Relaxed structures from a DFT study of Si on Al's site at the threading screw (c-type) dislocation in AlN (P63mc)

They can include metastable forms and reference structures, such as a clean host or a free molecule. Learned potentials proposed many of the starting structures, and made any amorphous part.

The defect in the dipole's cell (Al335N336Si, net moment 1 μB), relaxed in r2SCAN:
672
Lattice="17.0646 -18.8737 2.4891 20.2065 18.8737 -2.4891 0 0 9.9566" pbc="T T T"
N 26.646 11.678 -1.413
N 17.382 11.67 -1.326
N 15.855 14.32 -1.308
N 20.462 11.691 -1.201
N 23.556 11.692 -1.231
N 18.918 14.404 -1.093
Al 14.229 9.893 -1.022
N 22.013 14.401 -1.044
Al 26.673 9.877 -0.868
Al 15.8 7.225 -0.822
Al 17.353 9.882 -0.762
Al 15.801 12.534 -0.818
N 20.463 17.107 -0.789
Al 25.114 7.19 -0.74
Al 23.562 9.887 -0.685
Al 25.122 12.576 -0.671
Al 17.345 4.505 -0.554
Al 18.899 7.19 -0.644
Al 22.007 7.19 -0.616
Al 20.454 9.887 -0.649
Al 18.903 12.583 -0.618
Al 22.011 12.583 -0.569
Al 20.45 4.496 -0.463
Al 23.564 4.493 -0.514
Al 17.347 15.271 -0.507
Al 20.459 15.276 -0.383
Al 18.898 1.809 -0.23
Al 22.007 1.804 -0.222
N 4.917 4.51 -0.109
N 31.188 1.827 0
Al 1.81 0.886 0.091
Al 4.903 0.885 0.091
Al 35.971 0.885 0.141
N 7.982 4.619 0.095
Al 14.115 -0.922 0.199
N 9.336 2.079 0.175
N 32.827 4.506 0.207
Al 26.578 -0.944 0.27
Al 7.944 0.929 0.251
Al 32.784 0.91 0.269
N 9.599 7.213 0.4
Al 15.766 -3.581 0.494
Al 25.071 -3.596 0.516
Al 6.457 3.599 0.48
N 11.156 9.899 0.541
N 11.067 -4.505 0.602
N 11.159 4.51 0.588
N 29.8 -4.488 0.662
Al 29.74 -1.498 0.726
Al 11.065 1.502 0.674
N 29.7 4.487 0.688
Al 12.665 -3.53 0.825
Al 7.98 6.354 0.806
N 12.71 7.21 0.759
Al 26.603 -6.331 0.887
Al 28.081 -3.737 0.904
Al 31.311 3.515 0.894
Al 9.45 3.777 0.882
N 28.188 7.185 0.888
N 14.258 9.906 0.88
N 12.873 1.966 1.038
N 26.635 9.873 1.032
N 7.981 -4.489 1.059
N 31.55 -1.965 1.147
N 26.615 4.489 1.139
N 14.28 4.558 1.097
N 15.816 7.215 1.078
N 17.362 9.902 1.137
N 15.806 12.605 1.076
Al 11.132 -6.288 1.181
N 9.566 -1.737 1.225
Al 11.118 6.31 1.166
N 25.081 7.187 1.157
N 23.542 9.895 1.215
N 25.093 12.594 1.232
Al 9.574 -8.995 1.323
Al 29.74 -6.284 1.266
N 28.138 1.763 1.339
N 17.343 4.476 1.345
Al 29.782 6.273 1.286
N 18.9 7.184 1.256
N 21.993 7.184 1.285
Al 12.672 9.004 1.317
N 20.451 9.896 1.251
N 18.907 12.609 1.281
N 22 12.602 1.331
N 4.906 -4.478 1.35
N 20.439 4.474 1.439
N 23.537 4.476 1.389
N 17.349 15.314 1.384
Al 9.567 -3.619 1.513
N 6.434 -1.776 1.53
Al 28.223 8.977 1.472
Al 14.218 11.696 1.475
N 20.451 15.303 1.515
Al 8.019 -6.303 1.555
Al 31.342 -3.682 1.65
N 34.428 -1.746 1.648
N 15.766 1.75 1.58
N 25.051 1.774 1.574
Al 28.199 3.647 1.629
Al 12.703 3.685 1.559
Al 14.235 6.348 1.576
Al 26.658 6.302 1.649
Al 15.785 9.011 1.623
N 3.357 -1.77 1.672
N 18.875 1.769 1.671
N 21.977 1.77 1.68
Al 25.105 8.983 1.724
Al 26.655 11.649 1.67
Al 15.76 14.394 1.742
Al 17.332 6.299 1.815
Al 18.893 8.99 1.803
Al 22 8.989 1.839
Al 17.339 11.692 1.752
Al 23.556 11.683 1.847
Al 6.472 -3.61 1.919
Al 15.77 3.608 1.916
Al 20.442 6.293 1.916
Al 23.55 6.294 1.868
Al 20.447 11.688 1.875
N 17.298 -0.93 1.991
N 20.418 -0.924 1.981
N 23.519 -0.93 2.015
N 1.805 0.925 1.992
N 4.906 0.931 1.997
N 35.96 0.932 2.035
Al 25.098 3.607 1.973
Al 18.882 14.386 1.983
Al 22.003 14.379 2.033
Al 3.363 -3.601 2.08
N 14.091 -0.976 2.119
N 26.566 -0.945 2.135
N 7.95 0.942 2.116
Al 18.88 3.601 2.077
Al 21.989 3.6 2.093
Al 7.886 -0.885 2.225
Al 10.671 -0.714 2.205
Al 29.321 0.724 2.221
Al 14.133 0.947 2.188
N 32.762 0.969 2.188
N 18.871 -14.374 2.331
N 18.868 -3.612 2.258
N 21.981 -3.614 2.275
Al 32.792 -0.951 2.272
Al 4.899 -0.91 2.339
Al 17.311 0.91 2.337
Al 26.504 0.881 2.28
Al 20.44 17.069 2.281
N 15.748 -14.372 2.424
N 20.427 -6.295 2.437
N 15.749 -3.619 2.389
N 25.091 -3.623 2.42
Al 1.807 -0.908 2.381
Al 35.969 -0.907 2.386
Al 20.423 0.909 2.37
Al 23.514 0.908 2.362
N 10.977 1.002 2.437
N 6.476 3.624 2.386
N 17.316 -11.687 2.514
N 20.427 -11.677 2.483
N 18.873 -8.989 2.519
N 17.316 -6.3 2.491
N 23.541 -6.302 2.533
N 29.591 -0.996 2.471
N 23.524 -11.643 2.603
N 15.765 -9.003 2.632
N 21.98 -8.977 2.551
N 14.199 -11.679 2.692
N 25.099 -8.991 2.732
N 14.206 -6.341 2.692
N 12.636 -3.682 2.731
Al 15.738 -1.768 2.728
Al 18.864 -1.782 2.664
Al 21.969 -1.784 2.68
Al 3.358 1.784 2.676
N 9.554 3.701 2.741
N 8.026 6.332 2.706
N 26.644 -6.321 2.785
N 28.173 -3.696 2.763
Al 25.051 -1.789 2.799
Al 6.438 1.788 2.775
Al 34.403 1.77 2.784
N 31.289 3.681 2.794
Al 17.321 -15.292 2.876
Al 20.425 -15.293 2.855
N 12.641 -8.995 2.887
Al 20.425 -4.478 2.912
Al 14.213 -15.293 3.041
Al 18.878 -12.595 3.032
N 11.074 -11.684 2.999
Al 17.325 -4.48 2.966
Al 23.526 -4.484 2.997
Al 9.494 1.856 3.046
Al 4.91 4.488 2.967
Al 15.775 -12.596 3.135
Al 21.972 -12.584 3.079
Al 17.333 -9.899 3.144
Al 20.427 -9.886 3.107
Al 18.879 -7.184 3.07
Al 21.974 -7.176 3.096
N 11.084 -6.305 3.082
Al 28.102 -1.853 3.063
N 11.16 6.284 3.067
Al 23.515 -9.866 3.222
N 9.534 -8.994 3.221
Al 15.789 -7.207 3.194
N 29.777 -6.269 3.168
Al 14.241 -4.54 3.177
Al 7.978 4.528 3.227
N 29.737 6.295 3.187
N 12.71 8.981 3.218
Al 14.23 -9.894 3.326
Al 25.069 -7.193 3.276
Al 26.603 -4.513 3.274
Al 12.724 -1.96 3.318
Al 32.893 4.531 3.253
Al 12.671 -12.591 3.379
N 9.424 -3.725 3.383
Al 31.395 1.951 3.358
N 28.193 8.984 3.372
N 14.264 11.685 3.373
Al 26.633 -9.87 3.472
Al 12.679 -7.205 3.479
N 7.958 -6.332 3.456
N 31.29 -3.52 3.546
N 12.67 3.528 3.456
N 28.079 3.725 3.487
N 14.25 6.278 3.47
Al 9.567 7.201 3.471
N 15.809 8.983 3.521
Al 11.123 -9.901 3.626
Al 28.184 -7.179 3.58
N 26.608 6.327 3.55
N 25.082 8.993 3.625
Al 11.125 9.899 3.622
N 17.368 11.686 3.647
N 26.637 11.667 3.571
N 15.833 14.396 3.625
Al 11.101 -4.516 3.668
Al 11.075 4.504 3.685
N 17.348 6.272 3.714
N 18.906 8.979 3.702
N 21.997 8.985 3.74
N 23.55 11.698 3.748
Al 9.568 -7.212 3.84
Al 29.687 -4.484 3.761
N 6.43 -3.577 3.829
N 10.963 -1.371 3.801
N 29.626 1.365 3.819
N 15.785 3.565 3.806
Al 29.761 4.507 3.765
N 20.444 6.274 3.816
N 23.534 6.278 3.77
Al 12.663 7.198 3.849
N 20.457 11.694 3.777
N 25.071 3.578 3.881
N 18.909 14.403 3.886
N 22.012 14.404 3.934
N 3.341 -3.573 3.98
N 18.884 3.574 3.975
N 21.98 3.573 3.993
Al 28.219 7.197 3.958
Al 14.226 9.892 3.958
N 7.905 -0.868 4.072
N 14.124 0.867 4.103
N 26.549 0.873 4.127
Al 26.664 9.873 4.114
Al 15.79 12.579 4.133
Al 7.969 -4.596 4.175
Al 9.288 -2.056 4.206
N 4.883 -0.877 4.239
N 32.741 -0.877 4.191
N 17.306 0.877 4.23
Al 14.197 4.492 4.151
Al 15.776 7.196 4.155
Al 25.091 7.216 4.242
Al 17.34 9.886 4.211
N 20.471 17.106 4.182
Al 31.059 -1.758 4.332
N 1.793 -0.879 4.279
N 35.945 -0.875 4.279
N 20.422 0.88 4.269
N 23.514 0.877 4.261
Al 12.459 1.768 4.26
Al 27.953 2.035 4.278
Al 26.609 4.587 4.255
Al 18.885 7.189 4.332
Al 20.447 9.888 4.328
Al 23.553 9.895 4.294
Al 25.12 12.58 4.308
Al 4.903 -4.504 4.429
Al 17.313 4.496 4.421
Al 21.993 7.194 4.363
Al 18.898 12.583 4.359
Al 22.008 12.586 4.409
Al 20.431 4.497 4.515
Al 23.537 4.501 4.467
Al 17.346 15.275 4.472
N 15.803 -1.824 4.623
N 18.89 -1.811 4.563
N 22 -1.811 4.58
N 3.385 1.811 4.576
Al 15.706 1.804 4.6
Al 20.46 15.276 4.591
Al 6.434 -1.809 4.668
N 25.13 -1.813 4.695
Al 34.343 -1.799 4.668
N 6.522 1.811 4.676
Al 18.86 1.807 4.741
Al 25.064 1.807 4.706
N 34.464 1.826 4.676
N 17.316 -15.259 4.775
N 20.43 -15.26 4.756
N 20.441 -4.498 4.812
Al 3.348 -1.808 4.756
Al 21.973 1.807 4.764
N 14.197 -15.254 4.936
N 18.879 -12.577 4.932
N 17.33 -4.507 4.866
N 23.564 -4.501 4.899
N 28.288 -1.878 4.898
N 9.702 1.859 4.903
N 4.942 4.501 4.87
N 15.763 -12.574 5.034
N 21.989 -12.568 4.98
N 17.33 -9.896 5.044
N 20.437 -9.882 5.008
N 18.884 -7.194 4.97
N 21.996 -7.185 4.997
N 23.545 -9.871 5.121
N 15.788 -7.229 5.092
N 14.266 -4.616 5.072
Al 17.346 -0.882 5.063
Al 20.44 -0.885 5.059
Al 23.553 -0.886 5.098
Al 1.827 0.886 5.07
Al 4.94 0.882 5.08
Al 36.005 0.886 5.108
N 8.06 4.519 5.117
Al 17.319 -17.089 5.181
N 14.211 -9.88 5.224
N 25.112 -7.197 5.174
N 26.69 -4.513 5.17
N 12.912 -2.076 5.151
Al 14.305 -0.926 5.226
Al 26.741 -0.934 5.21
Al 8.132 0.924 5.18
N 31.579 2.077 5.181
N 32.909 4.612 5.151
N 12.653 -12.541 5.27
Al 18.888 -3.579 5.338
Al 32.968 0.933 5.293
Al 18.877 -14.393 5.409
N 26.67 -9.881 5.371
N 12.649 -7.209 5.381
Al 21.993 -3.579 5.353
N 9.612 7.201 5.369
Al 15.774 -14.395 5.502
N 11.091 -9.892 5.526
N 28.238 -7.194 5.479
Al 20.435 -6.276 5.516
Al 15.791 -3.596 5.455
Al 25.103 -3.579 5.509
Al 6.481 3.583 5.475
N 11.159 9.891 5.522
Al 17.334 -11.697 5.592
Al 20.428 -11.686 5.562
Al 18.884 -8.986 5.596
Al 21.978 -8.973 5.632
Al 17.34 -6.287 5.565
Al 23.538 -6.277 5.615
N 11.089 -4.506 5.567
N 11.18 4.505 5.579
Al 23.516 -11.666 5.691
Al 15.796 -9.004 5.712
N 9.539 -7.204 5.741
N 29.809 -4.492 5.659
Al 11.184 -1.499 5.652
Al 29.887 1.402 5.651
N 29.742 4.505 5.661
N 12.706 7.196 5.746
Al 14.236 -11.677 5.766
Al 25.083 -8.98 5.812
Al 14.268 -6.35 5.784
Al 9.582 3.532 5.803
Al 8.021 6.299 5.777
Al 26.642 -6.284 5.858
Al 12.799 -3.773 5.859
Al 28.207 -3.51 5.864
Al 31.446 3.748 5.934
N 28.19 7.201 5.86
N 14.262 9.886 5.857
Al 12.68 -8.998 5.965
N 9.376 -1.962 6.018
N 14.268 4.489 6.034
N 26.646 9.896 6.014
N 15.851 12.541 6.033
Al 11.127 -11.684 6.083
Al 11.13 -6.305 6.146
N 7.968 -4.553 6.079
N 28.093 1.914 6.1
N 15.811 7.19 6.051
N 25.084 7.203 6.142
N 17.371 9.875 6.11
N 12.683 1.739 6.2
N 26.624 4.534 6.158
Al 11.115 6.289 6.156
N 18.904 7.177 6.233
N 20.457 9.891 6.23
N 23.547 9.901 6.194
N 25.107 12.605 6.207
Al 9.575 -8.996 6.299
Al 29.736 -6.272 6.258
N 4.904 -4.471 6.329
N 31.283 -1.71 6.327
N 17.345 4.477 6.324
Al 29.783 6.296 6.256
N 21.997 7.183 6.264
Al 12.674 8.992 6.295
N 18.921 12.596 6.261
N 22.011 12.602 6.309
N 20.446 4.472 6.417
N 23.545 4.472 6.368
Al 14.238 11.674 6.442
N 17.389 15.301 6.383
Al 9.546 -3.681 6.539
N 15.815 1.777 6.504
Al 12.681 3.621 6.489
Al 14.23 6.303 6.529
Al 28.23 8.991 6.451
N 20.477 15.303 6.491
Al 8.013 -6.343 6.557
Al 31.311 -3.62 6.576
N 34.44 -1.764 6.572
N 6.482 -1.747 6.564
N 18.894 1.771 6.643
N 25.12 1.752 6.603
Al 28.209 3.648 6.602
Al 26.664 6.33 6.645
Al 15.787 8.99 6.595
Al 26.679 11.683 6.648
N 3.372 -1.767 6.657
N 22 1.768 6.665
Al 25.112 8.999 6.706
Al 17.365 11.653 6.729
Al 15.855 14.274 6.744
Al 17.335 6.296 6.793
Al 23.557 6.293 6.846
Al 18.902 8.978 6.781
Al 22.007 8.988 6.818
Al 23.569 11.689 6.825
Al 6.478 -3.605 6.898
Al 15.777 3.612 6.893
Al 20.448 6.29 6.894
Al 20.461 11.681 6.855
N 17.342 -0.929 6.969
N 20.442 -0.924 6.959
N 23.552 -0.932 6.992
N 1.832 0.926 6.97
N 4.95 0.932 6.975
N 36.007 0.935 7.012
Al 25.116 3.602 6.951
Al 18.921 14.372 6.963
Al 22.025 14.378 7.011
N 17.339 -17.06 7.079
Al 3.366 -3.598 7.061
N 26.706 -0.967 7.118
N 14.3 -0.939 7.091
N 8.156 0.978 7.101
Al 18.888 3.602 7.052
Al 22 3.598 7.074
N 18.884 -3.612 7.238
Al 8.115 -0.945 7.17
Al 11.574 0.72 7.181
Al 14.362 0.888 7.2
Al 26.749 0.928 7.203
N 32.986 0.96 7.154
N 18.886 -14.374 7.31
N 21.996 -3.614 7.252
Al 4.936 -0.908 7.321
Si 30.108 -0.85 7.282
Al 32.989 -0.857 7.284
N 30.109 0.801 7.326
Al 17.351 0.912 7.311
Al 20.445 0.909 7.347
Al 23.562 0.905 7.338
Al 20.493 17.068 7.266
N 15.773 -14.364 7.402
N 20.436 -6.298 7.416
N 15.773 -3.621 7.361
N 25.114 -3.621 7.405
N 11.273 -0.997 7.413
Al 1.822 -0.908 7.357
Al 35.995 -0.905 7.353
N 6.497 3.62 7.37
N 17.327 -11.683 7.492
N 20.439 -11.682 7.463
N 18.881 -8.991 7.497
N 21.991 -8.986 7.531
N 17.327 -6.302 7.467
N 23.551 -6.301 7.514
N 23.549 -11.673 7.587
N 15.775 -8.992 7.612
Al 18.89 -1.782 7.646
N 14.224 -11.646 7.666
N 25.106 -8.997 7.709
N 14.223 -6.327 7.685
N 26.663 -6.329 7.75
N 12.694 -3.697 7.719
Al 15.81 -1.785 7.749
Al 21.992 -1.784 7.656
Al 25.108 -1.771 7.738
Al 3.385 1.784 7.651
Al 6.51 1.77 7.71
N 9.611 3.684 7.709
N 8.039 6.341 7.669
Al 20.441 -15.294 7.833
N 28.24 -3.675 7.772
Al 34.483 1.795 7.808
N 31.328 3.65 7.796
Al 17.337 -15.292 7.854
N 12.647 -8.984 7.866
Al 17.339 -4.485 7.941
Al 20.436 -4.48 7.89
Al 4.922 4.481 7.948
Al 14.238 -15.279 8.004
Al 18.886 -12.596 8.011
N 11.09 -11.665 7.986
Al 18.887 -7.186 8.048
N 11.089 -6.279 8.048
Al 23.54 -4.48 7.976
Al 12.755 -1.851 8.021
Al 15.786 -12.587 8.109
Al 21.984 -12.593 8.06
Al 17.339 -9.895 8.124
Al 20.433 -9.889 8.085
Al 21.982 -7.18 8.074
Al 31.415 1.796 8.088
N 11.163 6.305 8.058
Al 23.528 -9.884 8.198
N 9.539 -8.973 8.2
Al 15.801 -7.2 8.181
Al 25.08 -7.195 8.245
N 29.789 -6.292 8.16
Al 14.27 -4.524 8.204
Al 26.634 -4.52 8.213
Al 28.18 -1.9 8.234
Al 8.006 4.541 8.155
N 29.739 6.263 8.158
N 12.712 8.991 8.195
Al 14.241 -9.874 8.307
Al 9.522 1.962 8.297
Al 32.909 4.502 8.273
N 14.269 11.679 8.343
Al 12.71 -12.533 8.366
Al 26.637 -9.882 8.448
N 31.469 -3.717 8.444
N 9.578 -3.524 8.437
N 12.823 3.727 8.358
N 14.29 6.332 8.431
N 28.197 8.972 8.351
Al 12.683 -7.193 8.452
N 7.999 -6.274 8.452
N 28.204 3.511 8.515
N 26.647 6.274 8.541
Al 9.568 7.204 8.454
N 15.821 8.998 8.497
Al 11.127 -9.883 8.607
Al 28.19 -7.185 8.563
Al 11.146 4.518 8.645
N 25.096 8.979 8.603
Al 11.123 9.895 8.599
Al 11.174 -4.498 8.665
Al 29.781 -4.498 8.723
N 17.362 6.28 8.696
N 23.548 6.27 8.745
N 18.916 8.975 8.682
N 22.005 8.981 8.718
Al 9.586 -7.191 8.831
N 6.463 -3.562 8.789
N 11.284 1.374 8.779
N 15.817 3.578 8.803
N 25.098 3.563 8.845
Al 29.815 4.474 8.751
N 20.456 6.272 8.795
Al 12.679 7.212 8.815
N 30.07 -1.314 8.892
Al 28.235 7.182 8.947
N 3.366 -3.572 8.96
N 14.341 0.869 9.047
N 18.906 3.574 8.952
N 22.001 3.571 8.973
Al 8.051 -4.488 9.133
N 8.125 -0.864 9.085
N 33.028 -0.849 9.132
N 26.724 0.856 9.132
Al 14.279 4.598 9.15
Al 9.791 -1.765 9.242
N 4.944 -0.875 9.214
N 17.364 0.878 9.21
N 20.45 0.879 9.246
N 23.559 0.871 9.232
Al 12.959 2.058 9.182
Al 26.675 4.497 9.21
Al 31.684 -2.063 9.299
N 1.833 -0.877 9.256
N 36.026 -0.871 9.253
Al 4.936 -4.493 9.404
Al 28.25 1.843 9.426
N 18.862 -1.809 9.547
N 3.359 1.813 9.55
Al 6.544 -1.802 9.583
N 21.975 -1.813 9.556
N 25.065 -1.828 9.637
N 6.445 1.827 9.606
Al 15.813 1.81 9.641
Al 25.138 1.799 9.628
N 20.443 -15.26 9.733
Al 3.393 -1.805 9.727
N 15.725 -1.809 9.651
Al 34.49 -1.802 9.709
N 34.385 1.815 9.711
N 17.33 -15.258 9.755
N 17.304 -4.5 9.844
N 20.424 -4.498 9.79
N 14.22 -15.247 9.91
N 18.881 -12.574 9.911
N 18.872 -7.19 9.949
N 23.537 -4.509 9.876
N 12.544 -1.858 9.879
N 15.767 -12.567 10.01
N 21.992 -12.574 9.96
N 17.322 -9.886 10.023
N 20.432 -9.883 9.986
N 21.984 -7.189 9.974
Al 20.422 -0.885 10.037
N 23.538 -9.878 10.095
N 15.762 -7.2 10.078
N 25.089 -7.221 10.145
N 26.61 -4.599 10.108
N 14.186 -4.518 10.095
N 28.014 -2.034 10.104
Al 17.308 -0.88 10.053
Al 23.519 -0.888 10.068
Al 17.347 -17.088 10.163
N 14.205 -9.879 10.206
N 12.659 -12.562 10.266
Al 18.871 -3.578 10.316
Al 21.975 -3.581 10.331
Al 18.887 -14.392 10.387
N 26.667 -9.882 10.35
N 12.635 -7.201 10.351
Al 15.786 -14.385 10.478
Al 20.43 -11.687 10.54
N 11.089 -9.895 10.505
N 28.225 -7.196 10.466
Al 17.328 -6.279 10.548
Al 20.426 -6.276 10.494
Al 17.334 -11.69 10.57
Al 18.88 -8.983 10.575
Al 21.974 -8.976 10.608
Al 23.525 -6.285 10.588
Al 23.519 -11.67 10.66
Al 15.785 -8.989 10.692
N 9.542 -7.198 10.728
Al 14.238 -11.679 10.752
Al 25.072 -8.994 10.788
Al 14.226 -6.297 10.757
Al 12.675 -8.991 10.944
Al 11.125 -11.693 11.057
N 17.313 -17.06 12.063
